Relaxed structures: P-3m1 NiTe2(0001) on Pnma MoO3(100)

6 cells of NiTe2(0001) on 5 of MoO3(100), with [11-20] along [010]; the film is strained by −2.5% and −4.2% in the plane and +5.5% along its normal. The learned potential PET-MAD placed the film on the substrate, for up to three pairs of terminations. DFT then relaxed up to 6 Å on each side of the interface, with the rest of the substrate held and the rest of the film rigid, and the same atoms of each slab alone.

The interface (30 Mo, 18 Ni, 90 O and 36 Te atoms), relaxed in r2SCAN+rVV10:
174
Lattice="3.6869 0 0 0 19.5073 0 0 0 50.4" pbc="T T F"
O 0.919 0.112 6.935
O 0.919 4.014 6.935
O 0.919 7.915 6.935
O 0.919 11.816 6.935
O 0.919 15.718 6.935
Mo 0.919 0.282 8.591
Mo 0.919 4.184 8.591
Mo 0.919 8.085 8.591
Mo 0.919 11.987 8.591
Mo 0.919 15.888 8.591
O 0.918 2.015 8.808
O 0.918 5.917 8.808
O 0.918 9.818 8.808
O 0.918 13.72 8.808
O 0.918 17.621 8.808
O 2.762 3.886 9.132
O 2.762 7.788 9.132
O 2.762 11.689 9.132
O 2.762 15.59 9.132
O 2.762 19.492 9.132
O 0.917 0.001 10.969
O 0.917 3.903 10.969
O 0.917 7.804 10.969
O 0.917 11.706 10.969
O 0.917 15.607 10.969
O 2.76 1.88 11.269
O 2.76 5.781 11.269
O 2.76 9.682 11.269
O 2.76 13.584 11.269
O 2.76 17.485 11.269
Mo 2.764 3.609 11.497
Mo 2.764 7.511 11.497
Mo 2.764 11.412 11.497
Mo 2.764 15.313 11.497
Mo 2.764 19.215 11.497
O 2.765 3.767 13.162
O 2.765 7.669 13.162
O 2.765 11.57 13.162
O 2.765 15.472 13.162
O 2.765 19.373 13.162
O 0.922 1.817 13.756
O 0.922 5.718 13.756
O 0.922 9.62 13.756
O 0.922 13.521 13.756
O 0.922 17.422 13.756
Mo 0.922 1.651 15.422
Mo 0.922 5.553 15.422
Mo 0.922 9.454 15.422
Mo 0.922 13.355 15.422
Mo 0.922 17.257 15.422
O 0.922 3.819 15.645
O 0.922 7.721 15.645
O 0.922 11.622 15.645
O 0.922 15.524 15.645
O 0.922 19.425 15.645
O 2.765 1.95 15.953
O 2.765 5.852 15.953
O 2.765 9.753 15.953
O 2.765 13.655 15.953
O 2.765 17.556 15.953
O 0.922 1.951 17.773
O 0.922 5.853 17.773
O 0.922 9.754 17.773
O 0.922 13.655 17.773
O 0.922 17.557 17.773
O 2.765 0.082 18.081
O 2.765 3.984 18.081
O 2.765 7.885 18.081
O 2.765 11.787 18.081
O 2.765 15.688 18.081
Mo 2.765 2.25 18.304
Mo 2.765 6.152 18.304
Mo 2.765 10.053 18.304
Mo 2.765 13.955 18.304
Mo 2.765 17.856 18.304
O 2.765 2.085 19.97
O 2.765 5.986 19.97
O 2.765 9.888 19.97
O 2.765 13.789 19.97
O 2.765 17.691 19.97
O 0.922 0.134 20.564
O 0.922 4.035 20.564
O 0.922 7.937 20.564
O 0.922 11.838 20.564
O 0.922 15.74 20.564
Mo 0.924 0.299 22.225
Mo 0.917 4.195 22.228
Mo 0.93 8.103 22.225
Mo 0.918 12.004 22.227
Mo 0.922 15.905 22.226
O 0.92 13.735 22.45
O 0.922 17.636 22.449
O 0.921 2.031 22.453
O 0.922 5.928 22.452
O 0.925 9.834 22.452
O 2.767 0.017 22.759
O 2.76 3.91 22.773
O 2.774 7.814 22.762
O 2.761 11.723 22.77
O 2.765 15.611 22.762
O 0.912 3.867 24.593
O 0.938 7.78 24.557
O 0.914 11.7 24.592
O 0.923 15.584 24.568
O 0.927 19.485 24.579
O 2.768 5.782 24.937
O 2.766 9.703 24.898
O 2.766 17.491 24.851
O 2.764 1.87 24.957
O 2.764 13.604 24.974
Mo 2.75 3.634 25.132
Mo 2.787 7.542 25.086
Mo 2.753 11.452 25.126
Mo 2.767 15.369 25.105
Mo 2.772 19.241 25.107
O 2.721 3.792 26.807
O 2.833 7.748 26.754
O 2.732 11.583 26.805
O 2.77 15.601 26.775
O 2.788 19.311 26.791
Te 0.577 17.396 29.362
Te 2.395 1.236 29.479
Te 2.395 14.058 29.473
Te 0.574 4.429 29.627
Te 0.578 10.784 29.604
Te 2.378 7.576 29.744
Ni 2.417 16.286 30.73
Ni 0.556 0.04 30.767
Ni 0.556 13.008 30.873
Ni 2.413 3.292 30.963
Ni 2.415 9.766 31.028
Ni 0.543 6.502 31.105
Te 0.572 15.217 32.086
Te 2.401 18.422 32.066
Te 0.568 2.125 32.216
Te 2.401 11.972 32.255
Te 2.39 5.381 32.405
Te 0.569 8.691 32.379
Te 2.401 0.974 35.049
Te 0.558 4.225 35.049
Te 2.401 7.476 35.049
Te 0.558 10.727 35.049
Te 2.401 13.978 35.049
Te 0.558 17.23 35.049
Ni 2.401 3.131 36.429
Ni 0.557 6.382 36.429
Ni 2.401 9.634 36.429
Ni 0.557 12.885 36.429
Ni 2.401 16.136 36.429
Ni 0.557 19.387 36.429
Te 0.559 2.036 37.807
Te 2.402 5.287 37.807
Te 0.559 8.538 37.807
Te 2.402 11.79 37.807
Te 0.559 15.041 37.807
Te 2.402 18.292 37.807
Te 2.393 0.91 40.644
Te 0.55 4.162 40.644
Te 2.393 7.413 40.644
Te 0.55 10.664 40.644
Te 2.393 13.915 40.644
Te 0.55 17.166 40.644
Ni 2.395 3.063 42.005
Ni 0.551 6.314 42.005
Ni 2.395 9.565 42.005
Ni 0.551 12.816 42.005
Ni 2.395 16.067 42.005
Ni 0.551 19.319 42.005
Te 0.552 1.966 43.412
Te 2.396 5.217 43.412
Te 0.552 8.469 43.412
Te 2.396 11.72 43.412
Te 0.552 14.971 43.412
Te 2.396 18.222 43.412

The strained slab of P-3m1 NiTe2(0001) alone (18 Ni and 36 Te atoms), relaxed in r2SCAN+rVV10:
54
Lattice="3.6869 0 0 0 19.5073 0 0 0 28" pbc="T T F"
Te 2.403 1.153 7.127
Te 0.56 4.404 7.127
Te 2.403 7.655 7.127
Te 0.56 10.906 7.127
Te 2.403 14.158 7.127
Te 0.56 17.409 7.127
Ni 0.56 0.058 8.501
Ni 2.403 3.309 8.501
Ni 0.56 6.56 8.501
Ni 2.403 9.812 8.501
Ni 0.56 13.063 8.501
Ni 2.403 16.314 8.501
Te 0.56 2.213 9.843
Te 2.403 5.465 9.843
Te 0.56 8.716 9.843
Te 2.403 11.967 9.843
Te 0.56 15.218 9.843
Te 2.403 18.47 9.843
Te 2.405 1.062 12.622
Te 0.561 4.313 12.622
Te 2.405 7.564 12.622
Te 0.561 10.816 12.622
Te 2.405 14.067 12.622
Te 0.561 17.318 12.622
Ni 2.404 3.22 14.002
Ni 0.561 6.471 14.002
Ni 2.404 9.722 14.002
Ni 0.561 12.973 14.002
Ni 2.404 16.224 14.002
Ni 0.561 19.476 14.002
Te 0.562 2.124 15.38
Te 2.405 5.375 15.38
Te 0.562 8.627 15.38
Te 2.405 11.878 15.38
Te 0.562 15.129 15.38
Te 2.405 18.38 15.38
Te 2.397 0.999 18.216
Te 0.553 4.25 18.216
Te 2.397 7.501 18.216
Te 0.553 10.752 18.216
Te 2.397 14.004 18.216
Te 0.553 17.255 18.216
Ni 2.398 3.151 19.577
Ni 0.555 6.402 19.577
Ni 2.398 9.653 19.577
Ni 0.555 12.905 19.577
Ni 2.398 16.156 19.577
Ni 0.555 19.407 19.577
Te 0.556 2.054 20.985
Te 2.399 5.306 20.985
Te 0.556 8.557 20.985
Te 2.399 11.808 20.985
Te 0.556 15.059 20.985
Te 2.399 18.311 20.985
